Relaxed point defects in Ca3Al2O6 (I4/mmm)

Each is one defect in a periodic cell, named by the atoms that it adds and removes. Nearby atoms may have rearranged, and its site needn't be the most stable one. Unless it was free, the lattice is the bulk crystal's, which may come from another functional.

N in place of one O atom (Al18Ca27NO53, charge -1), loosely relaxed in r2SCAN:
99
Lattice="10.9636 0 0 0 10.9636 0 5.4818 5.4818 9.4461" pbc="T T T"
Ca 0 -0.001 -0.001
O 3.66 1.826 1.549
O 7.304 1.826 1.545
O 1.826 3.659 1.547
O 9.137 3.659 1.547
O 1.827 7.304 1.549
O 9.137 7.303 1.549
O 7.303 9.137 1.546
O 10.964 1.832 1.579
O 5.483 3.657 1.598
O 3.656 5.481 1.6
O 7.307 5.481 1.594
O 10.963 5.483 1.571
O 5.482 7.307 1.597
O 3.66 9.139 1.552
O 10.964 9.129 1.577
O 1.834 10.963 1.578
O 5.482 10.963 1.573
O 9.13 10.963 1.576
Al 1.834 1.834 1.923
Al 5.482 1.828 1.929
Al 9.129 1.834 1.923
Al 1.827 5.481 1.931
Al 9.135 5.48 1.931
Al 1.833 9.13 1.925
Al 5.482 9.136 1.932
Al 9.13 9.13 1.92
Al 5.482 5.483 1.957
Ca 3.655 3.652 3.457
Ca 7.31 3.658 3.458
Ca 10.961 3.662 3.454
Ca 3.662 7.307 3.456
Ca 7.3 7.305 3.457
Ca 10.963 7.307 3.457
Ca 3.658 10.969 3.457
Ca 7.308 10.965 3.456
Ca 10.959 10.958 3.454
O 5.483 5.476 3.732
O 9.151 5.486 3.714
O 12.773 5.483 3.714
O 9.084 9.086 3.691
O 12.84 9.09 3.697
O 5.484 9.158 3.715
O 5.487 12.776 3.713
O 9.089 12.837 3.695
O 12.831 12.836 3.695
O 3.695 3.693 5.722
O 7.272 3.69 5.723
O 10.96 3.655 5.732
O 3.686 7.273 5.721
O 7.281 7.276 5.722
O 10.961 7.3 5.735
O 3.661 10.958 5.735
O 7.301 10.96 5.734
N 10.965 10.971 5.699
Ca 5.485 5.488 5.994
Ca 9.128 5.478 5.992
Ca 12.796 5.478 5.995
Ca 5.482 9.123 5.994
Ca 9.195 9.194 5.961
Ca 12.731 9.19 5.968
Ca 9.185 12.736 5.964
Ca 12.742 12.739 5.966
Ca 5.479 12.796 5.993
Al 7.31 7.31 7.499
Al 10.965 7.313 7.518
Al 14.618 7.309 7.499
Al 7.311 10.964 7.516
Al 10.962 10.963 7.517
Al 14.614 10.963 7.518
Al 7.311 14.617 7.499
Al 10.963 14.615 7.515
Al 14.616 14.615 7.499
O 7.308 5.482 7.89
O 10.962 5.482 7.884
O 14.619 5.481 7.889
O 5.482 7.307 7.892
O 9.132 7.302 7.857
O 12.797 7.3 7.856
O 7.303 9.131 7.857
O 10.961 9.118 7.947
O 14.625 9.131 7.858
O 5.481 10.961 7.884
O 9.116 10.963 7.948
O 12.808 10.964 7.944
O 7.298 12.796 7.857
O 10.963 12.809 7.945
O 14.627 12.795 7.859
O 5.481 14.621 7.888
O 9.131 14.626 7.861
O 12.794 14.626 7.857
Ca 9.136 5.483 9.438
Ca 12.791 5.481 9.437
Ca 5.481 9.135 9.438
Ca 9.136 9.133 9.443
Ca 12.791 9.134 9.441
Ca 5.481 12.791 9.437
Ca 9.134 12.793 9.442
Ca 12.793 12.792 9.441

N in place of one O atom (Al18Ca27NO53, charge +1), loosely relaxed in r2SCAN:
99
Lattice="10.9636 0 0 0 10.9636 0 5.4818 5.4818 9.4461" pbc="T T T"
O 3.655 1.83 1.555
O 7.31 1.829 1.556
N 10.964 1.83 1.564
O 1.778 3.642 1.602
O 9.181 3.647 1.601
O 5.481 3.655 1.577
O 3.635 5.459 1.582
O 7.327 5.462 1.578
O 10.963 5.48 1.555
O 1.826 7.31 1.587
O 5.482 7.313 1.57
O 9.138 7.311 1.588
O 10.964 9.142 1.553
O 3.637 9.163 1.581
O 7.33 9.165 1.582
O 1.784 10.974 1.605
O 5.482 10.968 1.573
O 9.187 10.98 1.605
Al 5.482 1.83 1.936
Al 1.809 5.492 1.946
Al 5.486 5.476 1.938
Al 9.15 5.491 1.947
Al 1.814 9.13 1.948
Al 5.479 9.148 1.939
Al 9.155 9.129 1.948
Al 1.864 1.823 1.968
Al 9.1 1.836 1.968
Ca 3.662 3.651 3.49
Ca 7.3 3.658 3.49
Ca 10.962 3.685 3.52
Ca 3.65 7.314 3.469
Ca 7.311 7.309 3.469
Ca 10.966 7.311 3.492
Ca 10.964 10.938 3.517
Ca 3.662 10.97 3.489
Ca 7.303 10.971 3.49
O 5.48 5.496 3.714
O 9.153 5.485 3.724
O 12.773 5.481 3.723
O 5.482 9.138 3.716
O 9.159 9.139 3.725
O 12.769 9.14 3.726
O 5.483 12.789 3.717
O 9.06 12.803 3.748
O 12.866 12.795 3.748
O 3.669 3.676 5.74
O 7.295 3.674 5.74
O 3.617 7.311 5.725
O 7.348 7.315 5.726
O 10.962 7.309 5.746
O 3.667 10.948 5.739
O 7.295 10.947 5.74
O 10.963 3.636 5.755
O 10.965 10.987 5.754
Ca 5.484 5.486 5.985
Ca 9.139 5.489 6
Ca 12.786 5.489 5.999
Ca 5.481 9.135 5.987
Ca 9.141 9.137 5.999
Ca 12.788 9.131 6
Ca 5.48 12.793 5.999
Ca 9.129 12.79 6.014
Ca 12.8 12.795 6.014
Al 7.315 7.312 7.505
Al 10.964 7.311 7.522
Al 14.612 7.312 7.504
Al 7.311 10.966 7.516
Al 10.962 10.972 7.531
Al 14.616 10.965 7.515
Al 7.309 14.622 7.516
Al 10.963 14.615 7.532
Al 14.616 14.622 7.516
O 5.481 7.312 7.803
O 7.314 5.488 7.889
O 10.963 5.48 7.889
O 14.613 5.488 7.889
O 9.141 7.313 7.878
O 12.786 7.312 7.879
O 7.314 9.136 7.89
O 10.963 9.143 7.887
O 14.611 9.136 7.889
O 5.482 10.965 7.878
O 9.132 10.968 7.886
O 12.793 10.968 7.882
O 7.301 12.794 7.874
O 10.964 12.794 7.908
O 14.624 12.793 7.875
O 5.481 14.623 7.88
O 9.132 14.618 7.884
O 12.794 14.619 7.886
Ca 5.484 5.467 9.369
Ca 9.139 5.488 9.432
Ca 12.787 5.49 9.43
Ca 9.141 9.134 9.431
Ca 12.786 9.137 9.434
Ca 5.479 9.157 9.369
Ca 5.482 12.793 9.439
Ca 9.127 12.794 9.445
Ca 12.8 12.791 9.445

N in place of one O atom (Al18Ca27NO53, atomic moments summing to 0.7 μB), loosely relaxed in r2SCAN:
99
Lattice="10.9636 0 0 0 10.9636 0 5.4818 5.4818 9.4461" pbc="T T T"
Ca 3.654 3.659 0.002
Ca 7.31 3.659 0.002
Ca 7.311 7.31 -0.001
Ca 3.654 10.96 0.002
Ca 7.311 10.96 0.002
O 3.667 1.828 1.536
O 7.298 1.827 1.537
N 10.965 1.828 1.548
O 1.808 3.658 1.605
O 5.483 3.661 1.582
O 9.155 3.66 1.604
O 3.65 5.48 1.573
O 7.315 5.481 1.572
O 10.964 5.485 1.561
O 1.828 7.309 1.559
O 5.482 7.309 1.555
O 9.138 7.31 1.561
O 3.651 9.138 1.571
O 7.315 9.139 1.571
O 10.965 9.133 1.562
O 1.811 10.959 1.608
O 5.482 10.959 1.584
O 9.158 10.961 1.605
Al 1.866 1.827 1.947
Al 5.482 1.828 1.929
Al 9.099 1.83 1.946
Al 1.822 5.489 1.936
Al 5.483 5.486 1.935
Al 9.142 5.489 1.936
Al 1.824 9.129 1.937
Al 5.482 9.133 1.934
Al 9.143 9.13 1.936
Ca 3.653 3.654 3.458
Ca 7.309 3.658 3.457
Ca 10.965 3.682 3.472
Ca 3.655 7.311 3.455
Ca 7.307 7.31 3.454
Ca 10.966 7.309 3.467
Ca 10.962 10.937 3.472
Ca 3.655 10.964 3.459
Ca 7.313 10.963 3.456
O 5.481 5.498 3.716
O 9.146 5.506 3.718
O 12.782 5.506 3.718
O 5.482 9.121 3.715
O 9.146 9.111 3.718
O 12.783 9.113 3.718
O 5.483 12.79 3.712
O 9.058 12.796 3.734
O 12.869 12.789 3.736
O 10.964 3.644 5.734
O 3.666 3.68 5.729
O 7.3 3.678 5.729
O 3.617 7.307 5.725
O 7.349 7.31 5.726
O 10.963 7.308 5.737
O 3.664 10.94 5.73
O 7.297 10.94 5.728
O 10.967 10.975 5.734
Ca 5.484 5.488 5.984
Ca 9.139 5.489 5.991
Ca 12.788 5.49 5.99
Ca 5.481 9.13 5.984
Ca 9.14 9.132 5.99
Ca 12.79 9.126 5.991
Ca 5.481 12.791 5.992
Ca 9.129 12.789 6
Ca 12.802 12.794 6
Al 7.315 7.309 7.507
Al 10.964 7.309 7.517
Al 14.613 7.309 7.505
Al 7.31 10.961 7.507
Al 10.963 10.966 7.516
Al 14.618 10.961 7.509
Al 7.31 14.621 7.508
Al 10.964 14.616 7.515
Al 14.618 14.622 7.508
O 5.482 7.31 7.8
O 7.311 5.485 7.889
O 10.964 5.479 7.882
O 14.617 5.485 7.889
O 9.141 7.31 7.875
O 12.787 7.309 7.877
O 7.311 9.134 7.887
O 10.963 9.14 7.879
O 14.616 9.133 7.888
O 5.482 10.963 7.869
O 9.133 10.965 7.871
O 12.793 10.965 7.869
O 7.305 12.791 7.855
O 10.964 12.792 7.879
O 14.622 12.791 7.857
O 5.482 14.62 7.87
O 9.134 14.617 7.87
O 12.794 14.618 7.871
Ca 5.483 5.465 9.406
Ca 5.482 9.154 9.405
Ca 5.483 12.791 9.443
Ca 9.135 12.79 9.445
